Relaxed structures from a DFT study of the aqueous cleavage of the Si-Si bond of SiH2(OH)-Si(SiH3)3 (a cluster model of silicon) by F⁻; 3 further explicit waters

They can include metastable forms and fragments. Learned potentials proposed many of the starting structures.

The reactants' complex (1 F, 18 H, 4 O and 5 Si atoms, charge -1, singlet), relaxed in B3LYP-D4 in a continuum of water:
28
pbc="F F F"
O 1.831 0.454 1.328
Si 0.415 1.282 1.519
Si -1.028 1.078 -0.328
Si -3.169 1.789 0.313
Si -0.31 2.447 -2.09
Si -1.196 -1.132 -1.09
F 1.764 -2.027 1.573
O 3.097 0.053 -1.181
O 2.734 -2.717 -0.732
O -0.473 -2.566 2.81
H 1.805 -0.561 1.445
H -0.302 0.826 2.743
H 0.768 2.716 1.692
H -3.716 0.906 1.378
H -3.128 3.181 0.837
H -4.102 1.756 -0.845
H -0.238 3.863 -1.64
H 1.034 2.043 -2.577
H -1.261 2.371 -3.232
H -2.174 -1.206 -2.209
H -1.671 -2.03 -0.004
H 0.112 -1.636 -1.581
H 3.02 -0.925 -1.136
H 2.674 0.343 -0.346
H 1.989 -3.003 -1.282
H 2.331 -2.511 0.158
H -1.175 -2.423 2.159
H 0.369 -2.371 2.317

The products' complex (1 F, 18 H, 4 O and 5 Si atoms, charge -1, singlet), relaxed in B3LYP-D4 in a continuum of water:
28
pbc="F F F"
O -0.209 0.487 2.126
Si 1.156 1.153 2.566
Si 0.695 0.331 -1.644
Si 1.007 0.836 -3.914
Si 2.725 -0.413 -0.738
Si -0.911 -1.369 -1.46
F 0.913 2.37 3.656
O -2.292 1.556 0.963
O -3.64 -0.83 1.588
O -1.273 -1.804 2.792
H 0.231 1.554 -0.935
H 2.077 0.234 3.288
H 1.891 1.841 1.47
H 1.49 -0.372 -4.634
H 2.012 1.918 -4.091
H -0.268 1.276 -4.543
H 2.551 -0.897 0.656
H 3.748 0.666 -0.742
H 3.235 -1.544 -1.559
H -2.274 -0.846 -1.742
H -0.604 -2.43 -2.457
H -0.903 -1.985 -0.111
H -2.074 1.716 0.033
H -1.444 1.195 1.375
H -2.874 -1.266 2.025
H -3.263 0.029 1.292
H -0.9 -2.463 2.188
H -0.805 -0.942 2.553

An intermediate (1 F, 18 H, 4 O and 5 Si atoms, charge -1, singlet), relaxed in B3LYP-D4 in a continuum of water:
28
pbc="F F F"
O 2.059 0.22 1.761
Si 0.39 -0.432 1.82
Si -0.437 0.942 0.069
Si 1.115 1.663 -1.534
Si -2.312 0.181 -1.108
Si -1.137 2.922 1.114
F -1.283 -1.258 1.842
O 0.992 -2.411 -1.532
O -1.083 -3.268 0.101
O 3.24 -1.164 -0.324
H 2.142 1.183 1.821
H 0.086 0.068 3.192
H 0.946 -1.796 1.644
H 2.366 2.174 -0.912
H 1.484 0.579 -2.484
H 0.536 2.773 -2.344
H -2.766 1.21 -2.086
H -2.018 -1.056 -1.882
H -3.457 -0.109 -0.204
H -0.014 3.547 1.868
H -1.641 3.935 0.144
H -2.231 2.656 2.089
H 0.598 -1.767 -2.139
H 2.875 -0.617 0.412
H -1.905 -3.331 -0.407
H -1.241 -2.547 0.759
H 0.244 -2.701 -0.955
H 2.455 -1.595 -0.724

An intermediate (1 F, 18 H, 4 O and 5 Si atoms, charge -1, singlet), relaxed in B3LYP-D4 in a continuum of water:
28
pbc="F F F"
O -2.449 -0.005 1.231
Si -2.342 1.592 1.517
Si 0.859 0.426 -1.296
Si 2.912 -0.396 -2.096
Si 1.502 0.374 0.964
Si 1.401 2.693 -1.603
F -3.837 2.242 1.459
O -2.188 -1.032 -1.148
O -1.138 -2.212 2.304
O -1.536 -3.506 -0.106
H -2.403 -0.37 0.285
H -1.875 1.802 2.897
H -1.572 2.307 0.483
H 4.162 0.256 -1.584
H 3.097 -1.852 -1.795
H 3.023 -0.3 -3.587
H 0.553 1.119 1.852
H 1.512 -1.017 1.525
H 2.849 0.927 1.319
H 2.731 3.156 -1.087
H 1.403 3.085 -3.048
H 0.408 3.611 -0.961
H -1.958 -1.958 -0.887
H -1.313 -0.622 -1.378
H -1.583 -1.376 2.037
H -0.198 -1.977 2.36
H -0.69 -3.84 -0.44
H -1.33 -3.127 0.784

A reactant or product on its own (12 H, 1 O and 5 Si atoms, singlet), relaxed in B3LYP-D4 in a continuum of water:
18
pbc="F F F"
O 1.822 -0.106 2.356
Si 1.155 -1.218 1.306
Si -0.151 0.014 -0.194
Si -1.883 1.068 0.984
Si 1.201 1.629 -1.225
Si -1.049 -1.424 -1.813
H 2.39 -0.429 3.073
H 2.227 -1.968 0.597
H 0.332 -2.208 2.053
H -2.735 0.057 1.664
H -2.736 1.86 0.059
H -1.326 1.985 2.014
H 0.416 2.407 -2.219
H 2.34 0.979 -1.926
H 1.745 2.571 -0.212
H -1.889 -2.471 -1.175
H 0.038 -2.091 -2.579
H -1.894 -0.655 -2.764
